Relaxed point defects in MgBe2P2 (P-3m1)

Each is one defect in a periodic cell, named by the atoms that it adds and removes. Nearby atoms may have rearranged, and its site needn't be the most stable one. Unless it was free, the lattice is the bulk crystal's, which may come from another functional.

One interstitial Mg atom (Be24Mg13P24, charge +1, atomic moments summing to 0.3 μB), loosely relaxed in r2SCAN+rVV10:
61
Lattice="7.2783 0 -6.191 -3.6392 6.3032 -6.191 3.6392 6.3032 6.191" pbc="T T T"
Mg 3.639 6.304 -9.305
Be 5.601 5.164 -8.463
Be 3.624 8.579 -8.467
Be 1.644 5.166 -8.444
P 3.61 4.184 -7.872
P 5.447 7.349 -7.872
P 1.781 7.359 -7.877
Mg 5.458 3.152 -6.21
Mg -0.001 6.304 -6.21
Mg 5.458 9.456 -6.21
Mg 3.648 6.309 -6.116
P 3.595 2.154 -4.597
P 1.824 5.264 -4.566
P 5.486 5.251 -4.564
P 7.295 8.336 -4.591
P 3.665 8.426 -4.569
P 0.098 8.451 -4.595
P 7.306 2.119 -4.549
P -1.783 5.251 -4.543
P 5.472 11.563 -4.547
Be 5.314 1.141 -3.956
Be -1.644 7.443 -3.975
Be 7.293 10.331 -3.952
Be 3.647 4.232 -3.892
Be 1.856 7.357 -3.884
Be 5.453 7.35 -3.891
Be 0.035 4.182 -3.844
Be 7.295 4.233 -3.846
Be 3.613 10.498 -3.839
Be 3.602 2.124 -2.384
Be 5.434 5.275 -2.351
Be 0.026 8.415 -2.39
Be 3.611 8.386 -2.358
Be 7.262 8.374 -2.383
Be -0.008 2.074 -2.337
Be 1.827 5.258 -2.349
Be 9.101 5.258 -2.338
Be 1.782 11.554 -2.345
P 1.814 1.041 -1.663
P 3.634 4.201 -1.68
P 1.793 7.333 -1.673
P 5.433 7.364 -1.68
P 9.072 7.357 -1.664
P -0.029 10.486 -1.66
P 0.043 4.152 -1.631
P 7.26 4.272 -1.638
P 3.541 10.461 -1.634
Mg 1.877 3.152 -0.014
Mg 5.482 3.2 -0.027
Mg 0.032 6.255 -0.019
Mg 3.639 6.304 -0.019
Mg 7.246 6.353 -0.018
Mg 1.794 9.409 -0.011
Mg 5.401 9.456 -0.023
P 1.844 5.245 1.642
P 5.484 5.274 1.635
P 3.644 8.407 1.643
Be 3.666 4.222 2.32
Be 1.843 7.334 2.313
Be 5.451 7.35 2.311
Mg 3.629 6.299 6.078

One interstitial Be atom (Be25Mg12P24, charge +2), loosely relaxed in r2SCAN+rVV10:
61
Lattice="7.2783 0 -6.191 -3.6392 6.3032 -6.191 3.6392 6.3032 6.191" pbc="T T T"
Be 1.821 5.238 -8.526
Be 5.436 5.277 -8.486
Be 3.667 8.402 -8.477
P 3.635 4.208 -7.873
P 1.848 7.359 -7.886
P 5.447 7.343 -7.708
Mg 0.276 6.147 -6.292
Mg 5.433 3.164 -6.218
Mg 3.635 6.268 -6.162
Mg 5.435 9.475 -6.165
Be -1.806 7.36 -5.542
P 7.375 2.064 -4.576
P 5.489 5.237 -4.554
P -1.807 5.35 -4.58
P -0.078 8.357 -4.575
P 3.62 8.397 -4.555
P 7.297 8.438 -4.556
P 3.659 2.09 -4.523
P 1.867 5.228 -4.541
P 5.428 11.543 -4.544
Be 5.479 1.021 -3.919
Be 0.034 4.227 -3.918
Be 3.678 4.186 -3.88
Be 7.318 4.212 -3.9
Be 1.819 7.323 -3.903
Be 5.469 7.354 -3.898
Be 3.617 10.487 -3.884
Be 7.266 10.53 -3.905
Be -1.818 7.355 -3.537
Be -0.019 2.104 -2.297
Be 3.646 2.105 -2.296
Be 9.079 5.247 -2.328
Be 1.817 5.261 -2.329
Be 5.467 5.255 -2.336
Be -0.026 8.367 -2.285
Be 3.629 8.382 -2.339
Be 7.259 8.414 -2.34
Be 1.813 11.537 -2.295
P -0.034 4.22 -1.693
P 3.651 4.208 -1.66
P 7.278 4.189 -1.679
P 1.801 7.345 -1.681
P 5.452 7.348 -1.677
P 9.067 7.361 -1.663
P -0.016 10.462 -1.697
P 3.632 10.472 -1.665
P 1.807 1.041 -1.542
Mg 1.802 3.464 -0.097
Mg 10.664 6.143 -0.109
Mg 5.48 3.164 -0.024
Mg 0.031 6.315 0.028
Mg 3.659 6.34 -0.019
Mg 7.238 6.301 -0.021
Mg 1.822 9.428 -0.026
Mg 5.484 9.416 -0.022
P 1.835 5.305 1.652
P 5.451 5.259 1.668
P 3.66 8.422 1.668
Be 3.615 4.216 2.273
Be 1.828 7.393 2.309
Be 5.471 7.357 2.268

One interstitial Be atom (Be25Mg12P24, charge +1, atomic moments summing to 0.3 μB), loosely relaxed in r2SCAN+rVV10:
61
Lattice="7.2783 0 -6.191 -3.6392 6.3032 -6.191 3.6392 6.3032 6.191" pbc="T T T"
Be 1.815 5.241 -8.535
Be 5.44 5.275 -8.517
Be 3.654 8.404 -8.521
P 3.63 4.208 -7.87
P 1.83 7.352 -7.875
P 5.44 7.34 -7.715
Mg 0.264 6.14 -6.274
Mg 5.448 3.163 -6.218
Mg 3.636 6.274 -6.168
Mg 5.44 9.471 -6.169
Be -1.822 7.372 -5.587
P 7.382 2.084 -4.586
P -1.777 5.343 -4.582
P -0.056 8.361 -4.575
P 3.624 8.4 -4.551
P 7.305 8.438 -4.556
P 3.676 2.097 -4.544
P 1.876 5.229 -4.534
P 5.497 5.247 -4.549
P 5.449 11.551 -4.546
Be 5.5 1.035 -3.899
Be 0.034 4.224 -3.895
Be 3.685 4.189 -3.878
Be 7.317 4.209 -3.875
Be 1.814 7.331 -3.878
Be 5.47 7.359 -3.895
Be 3.632 10.494 -3.876
Be 7.29 10.538 -3.898
Be -1.823 7.354 -3.556
Be -0.022 2.099 -2.297
Be 3.634 2.093 -2.317
Be 9.069 5.242 -2.336
Be 1.81 5.257 -2.329
Be 5.462 5.25 -2.335
Be -0.023 8.374 -2.32
Be 3.621 8.379 -2.342
Be 7.254 8.415 -2.342
Be 1.806 11.535 -2.304
P -0.046 4.216 -1.683
P 3.641 4.2 -1.662
P 7.264 4.187 -1.665
P 1.795 7.34 -1.662
P 5.444 7.349 -1.675
P 9.051 7.358 -1.669
P -0.029 10.461 -1.685
P 3.627 10.465 -1.665
P 1.787 1.032 -1.555
Mg 1.79 3.457 -0.092
Mg 10.665 6.159 -0.117
Mg 5.463 3.151 -0.015
Mg 0.025 6.315 0.026
Mg 3.658 6.333 -0.01
Mg 7.242 6.299 -0.016
Mg 1.822 9.443 -0.016
Mg 5.485 9.418 -0.017
P 1.842 5.303 1.653
P 5.461 5.258 1.666
P 3.672 8.425 1.669
Be 3.623 4.202 2.297
Be 1.834 7.387 2.311
Be 5.488 7.357 2.289

P in place of one Mg atom (Be24Mg11P25, charge +1), relaxed in r2SCAN+rVV10:
60
Lattice="7.2783 0 -6.191 -3.6392 6.3032 -6.191 3.6392 6.3032 6.191" pbc="T T T"
Be 1.841 5.257 -8.538
Be 5.438 5.273 -8.538
Be 3.634 8.365 -8.549
P 1.814 7.339 -7.852
P 5.457 7.36 -7.85
P 3.638 4.199 -7.847
P 7.268 0.048 -6.186
Mg 1.821 3.154 -6.196
Mg 5.454 3.177 -6.202
Mg 0.017 6.297 -6.198
Mg 3.645 6.308 -6.198
Mg 5.457 9.441 -6.199
P 7.286 2.039 -4.626
P -1.874 5.305 -4.611
P 1.821 5.27 -4.556
P 5.458 5.253 -4.555
P 3.668 8.41 -4.551
P 5.547 11.59 -4.624
P 3.617 2.099 -4.505
P 0.024 8.434 -4.513
P 7.319 8.378 -4.496
Be 5.434 1.06 -3.857
Be 0.01 4.215 -3.917
Be 3.636 4.204 -3.875
Be 7.271 4.22 -3.919
Be -1.782 7.377 -3.862
Be 1.834 7.365 -3.876
Be 5.479 7.352 -3.868
Be 3.641 10.501 -3.912
Be 7.293 10.477 -3.86
Be -0.005 2.134 -2.349
Be 3.638 2.112 -2.289
Be 5.453 5.243 -2.33
Be 9.074 5.222 -2.336
Be 1.807 5.26 -2.333
Be 0.012 8.405 -2.296
Be 3.646 8.404 -2.328
Be 7.27 8.401 -2.275
Be 1.841 11.544 -2.335
P -0.028 4.226 -1.695
P 3.622 4.202 -1.653
P 7.26 4.16 -1.707
P 3.667 10.507 -1.698
P 1.735 1.017 -1.578
P 5.464 7.339 -1.644
P 9.164 7.298 -1.579
P 1.823 7.358 -1.65
P -0.002 10.555 -1.59
Mg 1.84 3.171 -0.007
Mg 5.462 3.153 -0.006
Mg 0.005 6.306 -0.006
Mg 3.637 6.304 -0.005
Mg 7.26 6.303 -0.001
Mg 1.819 9.444 -0.002
P 1.83 5.246 1.648
P 3.643 8.413 1.643
P 5.464 5.268 1.651
Be 1.856 7.331 2.335
Be 5.437 7.351 2.332
Be 3.65 4.221 2.35

P in place of one Be atom (Be23Mg12P25, charge +3), loosely relaxed in r2SCAN+rVV10:
60
Lattice="7.2783 0 -6.191 -3.6392 6.3032 -6.191 3.6392 6.3032 6.191" pbc="T T T"
Be 1.844 5.206 -8.567
Be 5.4 5.202 -8.534
P 3.626 8.398 -8.513
P 1.848 7.377 -7.882
P 5.41 7.364 -7.875
P 3.607 4.191 -7.843
Mg 5.371 3.186 -6.225
Mg -0.046 6.222 -6.115
Mg 3.611 6.206 -6.099
Mg 5.556 9.473 -6.098
P 5.466 5.266 -4.564
P 0.017 8.406 -4.567
P 3.641 8.408 -4.582
P 5.46 11.557 -4.567
P 3.621 2.133 -4.536
P 7.292 2.105 -4.468
P -1.825 5.22 -4.536
P 1.811 5.241 -4.523
P 7.304 8.401 -4.523
Be 5.36 1.008 -4.003
Be 7.3 4.316 -3.998
Be -1.719 7.291 -3.998
Be 3.64 4.218 -3.869
Be 1.83 7.341 -3.892
Be 5.468 7.369 -3.893
Be 3.631 10.506 -3.895
Be 7.275 10.494 -3.869
Be 0.006 4.184 -3.844
Be 5.402 5.245 -2.371
Be 0.008 8.446 -2.375
Be -0.012 2.1 -2.278
Be 3.61 2.171 -2.341
Be 9.152 5.228 -2.341
Be 1.799 5.263 -2.305
Be 3.627 8.4 -2.344
Be 7.267 8.384 -2.306
Be 1.832 11.56 -2.303
P 3.638 4.222 -1.652
P 7.268 4.154 -1.683
P 5.456 7.318 -1.663
P 1.774 7.357 -1.662
P 0.004 10.483 -1.652
P 3.658 10.523 -1.663
P 1.851 1.058 -1.602
P -0.039 4.227 -1.602
P 9.078 7.308 -1.602
Mg 1.895 3.213 -0.034
Mg 3.648 6.348 0.002
Mg 1.849 9.424 0.003
Mg 5.419 9.442 0
Mg 0.013 12.513 -0.034
Mg 5.391 3.234 0.092
Mg 0.094 6.303 0.075
Mg 7.232 6.386 0.073
P 1.864 5.269 1.657
P 5.462 5.276 1.669
P 3.647 8.409 1.694
Be 3.659 4.205 2.324
Be 5.445 7.363 2.347
Be 1.842 7.369 2.35

P in place of one Be atom (Be23Mg12P25, charge +2, atomic moments summing to 0.5 μB), loosely relaxed in r2SCAN+rVV10:
60
Lattice="7.2783 0 -6.191 -3.6392 6.3032 -6.191 3.6392 6.3032 6.191" pbc="T T T"
Be 1.834 5.205 -8.55
Be 5.423 5.214 -8.529
P 3.617 8.398 -8.477
P 1.791 7.339 -7.85
P 3.622 4.196 -7.841
P 5.465 7.339 -7.844
Mg 5.412 3.172 -6.219
Mg -0.043 6.239 -6.139
Mg 3.619 6.227 -6.114
Mg 5.534 9.471 -6.113
P 5.466 5.263 -4.556
P 0.017 8.403 -4.558
P 3.646 8.409 -4.566
P 5.462 11.552 -4.56
P 3.626 2.13 -4.542
P 7.284 2.106 -4.52
P -1.819 5.229 -4.54
P 1.813 5.247 -4.53
P 7.297 8.406 -4.529
Be 5.375 1.011 -3.981
Be 7.299 4.299 -3.974
Be -1.737 7.304 -3.975
Be 0.01 4.184 -3.858
Be 3.64 4.215 -3.87
Be 1.834 7.345 -3.888
Be 5.467 7.367 -3.888
Be 3.631 10.505 -3.889
Be 7.282 10.501 -3.869
Be 5.413 5.25 -2.354
Be 0.011 8.435 -2.358
Be -0.003 2.099 -2.29
Be 3.608 2.152 -2.338
Be 9.138 5.242 -2.337
Be 1.8 5.261 -2.308
Be 3.638 8.407 -2.333
Be 7.267 8.39 -2.307
Be 1.821 11.558 -2.308
P 3.634 4.216 -1.65
P 7.271 4.219 -1.651
P 5.453 7.333 -1.662
P 1.791 7.356 -1.658
P 3.643 10.514 -1.663
P 1.836 1.052 -1.625
P -0.022 4.212 -1.626
P 9.077 7.324 -1.623
P -0.003 10.488 -1.649
Mg 1.862 3.182 -0.028
Mg 3.646 6.337 -0.003
Mg 1.842 9.429 -0.003
Mg 5.428 9.449 -0.004
Mg 0.003 12.556 -0.029
Mg 5.403 3.211 0.077
Mg 0.076 6.297 0.053
Mg 7.244 6.373 0.053
P 1.858 5.267 1.652
P 5.459 5.271 1.663
P 3.645 8.404 1.677
Be 3.653 4.201 2.324
Be 1.834 7.366 2.337
Be 5.449 7.362 2.333

Mg in place of one P atom (Be24Mg13P23, charge +1), loosely relaxed in r2SCAN+rVV10:
60
Lattice="7.2783 0 -6.191 -3.6392 6.3032 -6.191 3.6392 6.3032 6.191" pbc="T T T"
Be 1.784 5.241 -8.469
Be 5.444 5.253 -8.518
Be 3.522 8.296 -8.316
P 3.604 4.207 -7.869
P 5.443 7.337 -7.79
P 1.717 7.301 -7.632
Mg 5.436 3.216 -6.43
Mg 1.836 3.156 -6.209
Mg 5.471 9.494 -6.179
Mg -0.07 6.285 -6.146
Mg 3.653 6.291 -6.148
P 3.83 2.127 -4.553
P -1.87 5.322 -4.561
P 1.862 5.251 -4.552
P 7.291 8.434 -4.584
Mg 7.082 1.966 -4.548
P 5.493 5.235 -4.547
P -0.052 8.428 -4.534
P 3.65 8.453 -4.547
P 5.54 11.681 -4.531
Be 0.015 4.221 -3.931
Be 1.816 7.357 -3.892
Be 5.472 7.379 -3.892
Be 3.662 10.539 -3.885
Be 7.279 10.519 -3.874
Be 3.668 4.197 -3.837
Be 7.307 4.527 -3.74
Be -1.573 7.222 -3.663
Be 5.205 0.897 -3.472
Be 0.001 2.099 -2.395
Be 9.108 5.233 -2.357
Be 7.262 8.404 -2.375
Be 1.834 11.554 -2.377
Be 3.629 2.115 -2.309
Be 1.826 5.255 -2.35
Be 5.444 5.255 -2.309
Be -0.01 8.401 -2.309
Be 3.631 8.413 -2.34
P 1.827 1.054 -1.753
P 9.081 7.336 -1.75
P -0.01 4.215 -1.741
P 7.274 4.175 -1.666
P 1.807 7.349 -1.679
P 5.458 7.356 -1.678
P 0.001 10.48 -1.692
P 3.622 10.499 -1.669
P 3.636 4.199 -1.644
Mg 1.772 3.126 -0.125
Mg 5.443 3.18 0.03
Mg 0.017 6.289 -0.019
Mg 3.649 6.326 -0.041
Mg 7.313 6.325 -0.019
Mg 1.839 9.444 -0.033
P 1.84 5.224 1.597
P 5.483 5.267 1.607
P 3.681 8.412 1.589
Be 5.517 7.373 2.24
Be 3.654 4.215 2.298
Be 1.826 7.354 2.251
Mg 3.668 6.243 5.922

Mg in place of one P atom (Be24Mg13P23, charge +3), relaxed in r2SCAN+rVV10:
60
Lattice="7.2783 0 -6.191 -3.6392 6.3032 -6.191 3.6392 6.3032 6.191" pbc="T T T"
Be 1.844 5.193 -8.551
Be 5.443 5.197 -8.517
P 3.635 4.141 -7.892
P 1.859 7.372 -7.93
P 5.407 7.38 -7.935
Be 3.631 8.413 -7.156
Mg 0.003 6.271 -6.273
Mg 5.491 3.104 -6.206
Mg 3.614 6.035 -6.211
Mg 5.706 9.57 -6.2
P 3.627 8.425 -4.834
P 3.62 2.117 -4.577
P -1.799 5.224 -4.575
P 1.801 5.228 -4.601
P 5.465 5.254 -4.609
P -0.013 8.426 -4.596
P 7.315 8.398 -4.6
P 5.475 11.556 -4.596
Be 1.834 7.33 -4
Be 5.449 7.407 -4.006
Be 3.607 10.476 -4.005
Be 5.106 0.856 -3.856
Be 0.033 4.144 -3.899
Be 3.633 4.203 -3.895
Be -1.474 7.141 -3.851
Be 7.296 10.495 -3.894
Be 7.299 4.661 -3.835
Mg 7.274 2.122 -3.487
Be -0.004 2.096 -2.362
Be 1.78 5.263 -2.362
Be 5.386 5.26 -2.361
Be 3.623 8.408 -2.389
Be 7.281 8.368 -2.363
Be 0.018 8.467 -2.354
Be 1.845 11.584 -2.366
Be 3.593 2.139 -2.328
Be 9.157 5.266 -2.321
P 1.819 7.375 -1.778
P 5.422 7.356 -1.781
P 3.641 10.479 -1.773
P 1.819 1.058 -1.659
P -0.009 4.19 -1.663
P 3.584 4.226 -1.706
P 7.272 4.168 -1.747
P 9.096 7.346 -1.664
P 0.048 10.54 -1.69
Mg 0.037 6.322 -0.087
Mg 7.244 6.331 -0.074
Mg 3.633 6.359 -0.08
Mg 1.874 9.438 -0.073
Mg 5.415 9.418 -0.078
Mg 0.019 0.057 0.003
Mg 1.766 3.145 -0.017
Mg 5.227 3.314 -0.007
P 1.863 5.269 1.604
P 5.455 5.289 1.595
P 3.652 8.384 1.615
Be 3.658 4.221 2.304
Be 1.834 7.371 2.298
Be 5.415 7.359 2.306

Mg in place of one P atom (Be24Mg13P23, charge -1), loosely relaxed in r2SCAN+rVV10:
60
Lattice="7.2783 0 -6.191 -3.6392 6.3032 -6.191 3.6392 6.3032 6.191" pbc="T T T"
Be 1.787 5.223 -8.495
Be 5.454 5.241 -8.544
Be 3.353 8.281 -8.146
P 5.339 7.369 -8.034
P 3.633 4.195 -7.852
P 1.616 7.246 -7.614
Mg 7.217 6.356 -6.275
Mg 1.86 3.153 -6.177
Mg 5.521 3.297 -6.163
Mg -3.507 6.286 -6.166
Mg 3.64 6.327 -6.201
Mg 5.458 9.481 -6.236
Mg -0.086 6.212 -6.142
P -1.741 5.089 -4.564
P 5.398 5.416 -4.559
P 0.06 8.416 -4.589
P 7.3 8.411 -4.559
P 3.669 8.481 -4.571
P 3.766 2.112 -4.534
P 1.866 5.256 -4.548
P 5.513 11.616 -4.522
Mg 7.307 2.105 -4.28
Be 7.229 4.488 -4.081
Be -1.607 7.137 -4.085
Be 0.074 4.145 -3.894
Be 3.668 4.213 -3.87
Be 1.866 7.38 -3.933
Be 5.441 7.442 -3.872
Be 3.666 10.539 -3.909
Be 7.287 10.488 -3.889
Be 5.341 0.961 -3.509
Be 9.083 5.254 -2.364
Be -0.055 8.428 -2.389
Be 3.631 8.413 -2.362
Be 1.818 11.559 -2.354
Be 0 2.094 -2.344
Be 3.597 2.091 -2.324
Be 1.81 5.245 -2.34
Be 5.432 5.273 -2.335
Be 7.292 8.399 -2.31
P 7.225 4.155 -1.787
P 1.804 1.047 -1.719
P 0.001 4.209 -1.696
P 3.622 4.198 -1.655
P 1.783 7.353 -1.709
P 5.45 7.365 -1.651
P -0.021 10.506 -1.673
P 3.617 10.478 -1.677
P 9.104 7.353 -1.637
Mg 1.741 3.117 0.003
Mg 5.449 3.202 -0.005
Mg 3.631 6.317 -0.037
Mg 7.32 6.277 -0.015
Mg 1.855 9.384 -0.036
P 1.858 5.341 1.6
P 5.479 5.259 1.62
P 3.717 8.381 1.623
Be 3.614 4.206 2.29
Be 1.871 7.39 2.323
Be 5.526 7.351 2.259

Mg in place of one P atom (Be24Mg13P23, charge -3), loosely relaxed in r2SCAN+rVV10:
60
Lattice="7.2783 0 -6.191 -3.6392 6.3032 -6.191 3.6392 6.3032 6.191" pbc="T T T"
Be 1.787 5.232 -8.501
Be 5.467 5.26 -8.528
Be 3.402 8.323 -8.122
P 5.376 7.376 -7.947
P 3.637 4.195 -7.841
P 1.624 7.265 -7.693
Mg 1.872 3.163 -6.18
Mg 3.658 6.314 -6.198
Mg 7.209 6.304 -6.238
Mg 5.467 9.488 -6.219
Mg 7.246 0.135 -6.111
Mg 5.654 3.04 -6.063
Mg -0.1 6.291 -6.136
P -1.796 5.18 -4.563
P 1.872 5.27 -4.557
P 7.301 8.433 -4.581
P 3.704 8.454 -4.562
P 3.667 2.07 -4.537
P 5.433 5.323 -4.548
P 0.154 8.419 -4.543
P 5.429 11.563 -4.502
Mg 7.453 2.098 -4.242
Be 7.314 4.461 -3.961
Be 0.028 4.193 -3.907
Be 3.661 4.172 -3.878
Be -1.468 7.191 -3.93
Be 1.938 7.39 -3.914
Be 5.463 7.386 -3.896
Be 3.627 10.509 -3.871
Be 7.252 10.517 -3.87
Be 5.407 1.001 -3.678
Be -0.045 2.085 -2.352
Be 1.79 5.24 -2.352
Be 9.053 5.271 -2.402
Be -0.031 8.428 -2.357
Be 3.611 8.415 -2.36
Be 7.27 8.402 -2.361
Be 3.572 2.067 -2.342
Be 5.434 5.263 -2.343
Be 1.791 11.568 -2.325
P 1.759 1.045 -1.69
P -0.016 4.201 -1.699
P 3.606 4.184 -1.653
P 7.235 4.186 -1.701
P 1.784 7.346 -1.685
P 9.035 7.33 -1.724
P 5.432 7.365 -1.668
P -0.04 10.523 -1.665
P 3.599 10.484 -1.648
Mg 5.466 3.178 -0.004
Mg 3.629 6.327 -0.032
Mg 7.296 6.266 -0.005
Mg 1.835 9.436 -0.015
Mg 1.742 3.121 0.07
P 5.457 5.248 1.636
P 1.878 5.358 1.6
P 3.707 8.425 1.608
Be 3.618 4.207 2.307
Be 5.478 7.341 2.292
Be 1.877 7.413 2.276

Mg in place of one P atom (Be24Mg13P23, charge +2, atomic moments summing to 0.4 μB), relaxed in r2SCAN+rVV10:
60
Lattice="7.2783 0 -6.191 -3.6392 6.3032 -6.191 3.6392 6.3032 6.191" pbc="T T T"
Be 1.856 5.195 -8.55
Be 5.459 5.202 -8.522
P 3.648 4.144 -7.884
P 1.865 7.378 -7.942
P 5.416 7.369 -7.937
Be 3.641 8.419 -7.197
Mg 0.002 6.273 -6.272
Mg 3.62 6.053 -6.221
Mg 5.706 9.569 -6.202
Mg 5.555 3.14 -6.119
Mg -3.566 6.388 -6.116
P 3.622 8.444 -4.833
P 3.618 2.123 -4.579
P -1.759 5.162 -4.573
P 1.801 5.233 -4.603
P 5.432 5.325 -4.593
P -0.01 8.414 -4.611
P 7.314 8.397 -4.587
P 5.483 11.558 -4.591
Be 1.828 7.343 -4.004
Be 5.432 7.425 -3.997
Be 3.608 10.483 -4.014
Be 5.11 0.866 -3.86
Be 0.039 4.127 -3.899
Be 3.637 4.224 -3.905
Be 7.245 4.554 -3.893
Be -1.561 7.135 -3.925
Be 7.31 10.489 -3.893
Mg 7.303 2.122 -3.558
Be -0.002 2.096 -2.357
Be 1.781 5.261 -2.359
Be 5.401 5.265 -2.362
Be 3.623 8.405 -2.402
Be 0.004 8.456 -2.378
Be 1.836 11.581 -2.361
Be 3.595 2.141 -2.329
Be 9.131 5.274 -2.327
Be 7.294 8.37 -2.342
P 1.813 7.375 -1.781
P 5.423 7.363 -1.765
P 3.643 10.479 -1.774
P 1.823 1.058 -1.661
P 0.002 4.189 -1.659
P 3.587 4.226 -1.706
P 7.261 4.183 -1.73
P 0.035 10.538 -1.7
P 9.108 7.352 -1.639
Mg 0.011 6.326 -0.078
Mg 3.618 6.341 -0.073
Mg 7.253 6.311 -0.078
Mg 1.868 9.429 -0.073
Mg 5.422 9.42 -0.075
Mg 1.732 3.132 0.036
Mg 5.239 3.314 -0.019
P 1.839 5.284 1.612
P 5.452 5.287 1.599
P 3.661 8.368 1.616
Be 3.632 4.214 2.287
Be 1.84 7.364 2.32
Be 5.423 7.351 2.305

Mg in place of one P atom (Be24Mg13P23, charge -2, atomic moments summing to 0.3 μB), loosely relaxed in r2SCAN+rVV10:
60
Lattice="7.2783 0 -6.191 -3.6392 6.3032 -6.191 3.6392 6.3032 6.191" pbc="T T T"
Be 1.792 5.227 -8.491
Be 5.458 5.253 -8.53
Be 3.369 8.31 -8.132
P 5.353 7.377 -7.981
P 3.639 4.191 -7.84
P 1.62 7.255 -7.642
Mg 7.207 6.33 -6.252
Mg 1.867 3.16 -6.174
Mg 3.651 6.314 -6.194
Mg 5.463 9.493 -6.218
Mg 5.602 3.148 -6.102
Mg -0.103 6.257 -6.136
P -1.769 5.13 -4.558
P 0.102 8.417 -4.562
P 7.296 8.422 -4.57
P 3.687 8.465 -4.562
P 3.711 2.088 -4.529
P 1.866 5.263 -4.547
P 5.417 5.361 -4.548
P 5.471 11.593 -4.503
Mg 7.403 2.102 -4.256
Be 7.278 4.467 -4.01
Be -1.529 7.157 -3.984
Be 0.05 4.165 -3.901
Be 3.662 4.192 -3.872
Be 1.899 7.386 -3.924
Be 5.453 7.408 -3.884
Be 3.649 10.524 -3.888
Be 7.268 10.502 -3.873
Be 5.382 0.992 -3.579
Be 9.067 5.264 -2.383
Be -0.045 8.431 -2.367
Be 3.623 8.416 -2.355
Be -0.026 2.091 -2.346
Be 3.584 2.078 -2.325
Be 1.802 5.242 -2.34
Be 5.436 5.268 -2.335
Be 7.281 8.399 -2.333
Be 1.802 11.565 -2.332
P 1.779 1.05 -1.702
P -0.009 4.209 -1.696
P 3.617 4.191 -1.65
P 7.231 4.177 -1.728
P 1.783 7.35 -1.693
P 9.07 7.34 -1.686
P 5.441 7.366 -1.657
P -0.033 10.518 -1.664
P 3.609 10.483 -1.659
Mg 1.736 3.127 0.038
Mg 5.457 3.189 0.006
Mg 3.631 6.32 -0.031
Mg 7.309 6.273 -0.006
Mg 1.845 9.409 -0.023
Mg 0.045 0.073 0.064
P 5.467 5.252 1.635
P 1.867 5.354 1.6
P 3.71 8.401 1.618
Be 3.612 4.208 2.303
Be 5.502 7.345 2.278
Be 1.872 7.402 2.297

Be in place of one P atom (Be25Mg12P23, charge +1), relaxed in r2SCAN+rVV10:
60
Lattice="7.2783 0 -6.191 -3.6392 6.3032 -6.191 3.6392 6.3032 6.191" pbc="T T T"
Be 5.415 5.274 -8.584
Be 1.83 5.258 -8.538
P 5.227 7.5 -8.284
Be 3.357 8.648 -8.349
P 3.633 4.208 -7.862
P 1.741 7.372 -7.804
Mg 3.643 6.31 -6.254
Mg 1.81 3.17 -6.208
Mg 0.02 6.242 -6.232
Mg 5.48 9.487 -6.239
Mg 5.487 3.148 -6.138
Mg -3.54 6.41 -6.112
P -1.733 5.104 -4.598
P 1.826 5.24 -4.551
P 5.467 5.255 -4.556
P 0.122 8.408 -4.61
P 3.687 8.415 -4.583
P 7.29 8.385 -4.568
P 3.671 2.143 -4.525
P 5.527 11.658 -4.546
Be -1.544 7.154 -4.211
Be 7.656 1.955 -4.05
Be 0.05 4.108 -3.874
Be 3.631 4.24 -3.878
Be 1.867 7.334 -3.902
Be 5.483 7.371 -3.865
Be 3.654 10.507 -3.902
Be 7.295 10.501 -3.89
Be 5.368 1.087 -3.749
Be 7.163 4.178 -3.688
Be -0.061 8.444 -2.4
Be -0.021 2.101 -2.329
Be 3.584 2.131 -2.3
Be 1.792 5.246 -2.309
Be 5.396 5.327 -2.31
Be 9.096 5.267 -2.271
Be 3.612 8.419 -2.348
Be 7.264 8.41 -2.312
Be 1.799 11.567 -2.311
P 1.802 1.057 -1.667
P 3.61 4.22 -1.653
P 1.753 7.355 -1.679
P 5.411 7.394 -1.654
P 3.632 10.511 -1.696
P -0.038 4.217 -1.63
P 9.083 7.365 -1.624
P -0.012 10.514 -1.637
P 7.208 4.348 -1.545
Mg 1.841 9.405 -0.053
Mg 1.813 3.052 0.025
Mg 5.456 3.203 0.019
Mg 0.076 6.255 0.034
Mg 3.615 6.266 0
Mg 7.242 6.389 0.06
P 3.672 8.326 1.649
P 1.775 5.123 1.7
P 5.467 5.251 1.664
Be 3.641 4.176 2.34
Be 1.806 7.313 2.346
Be 5.469 7.321 2.323

Be in place of one P atom (Be25Mg12P23, charge +3), loosely relaxed in r2SCAN+rVV10:
60
Lattice="7.2783 0 -6.191 -3.6392 6.3032 -6.191 3.6392 6.3032 6.191" pbc="T T T"
Be 1.811 5.228 -8.528
Be 5.445 5.227 -8.49
Be 3.663 8.389 -8.295
P 3.611 4.196 -7.855
P 1.831 7.359 -7.895
P 5.463 7.354 -7.865
Mg 5.381 3.171 -6.28
Mg -0.014 6.271 -6.181
Mg 3.623 6.269 -6.194
Mg 5.497 9.462 -6.193
P 5.484 5.224 -4.581
P -0.025 8.43 -4.56
P 3.627 8.415 -4.576
P 7.293 8.403 -4.55
P 5.47 11.568 -4.569
P 3.654 2.113 -4.537
P -1.833 5.279 -4.518
P 1.818 5.253 -4.547
Be 7.192 2.114 -4.373
Be 0.029 4.181 -3.874
Be 3.634 4.209 -3.869
Be 1.815 7.333 -3.868
Be 5.461 7.386 -3.879
Be 3.601 10.484 -3.867
Be 7.276 10.49 -3.873
Be 5.241 0.918 -3.825
Be 7.311 4.481 -3.809
Be -1.668 7.283 -3.799
Be 3.63 8.411 -2.351
Be 0.005 2.102 -2.333
Be 3.623 2.134 -2.308
Be 1.816 5.267 -2.303
Be 5.435 5.267 -2.339
Be 9.142 5.253 -2.311
Be 0.021 8.428 -2.33
Be 7.27 8.4 -2.314
Be 1.828 11.564 -2.319
P 3.641 4.219 -1.668
P 7.286 4.196 -1.716
P 1.809 7.361 -1.669
P 5.451 7.35 -1.681
P 0.015 10.498 -1.652
P 3.635 10.505 -1.664
P 1.82 1.059 -1.622
P 0 4.188 -1.632
P 9.097 7.349 -1.638
Mg 0 12.537 -0.062
Mg 1.87 3.189 -0.048
Mg 5.436 3.191 0.001
Mg 0.063 6.305 0.002
Mg 3.661 6.33 -0.026
Mg 7.245 6.345 0.001
Mg 1.835 9.446 -0.015
Mg 5.432 9.454 -0.023
P 1.866 5.24 1.645
P 5.463 5.265 1.647
P 3.651 8.397 1.653
Be 3.667 4.203 2.328
Be 5.421 7.338 2.345
Be 1.818 7.363 2.316
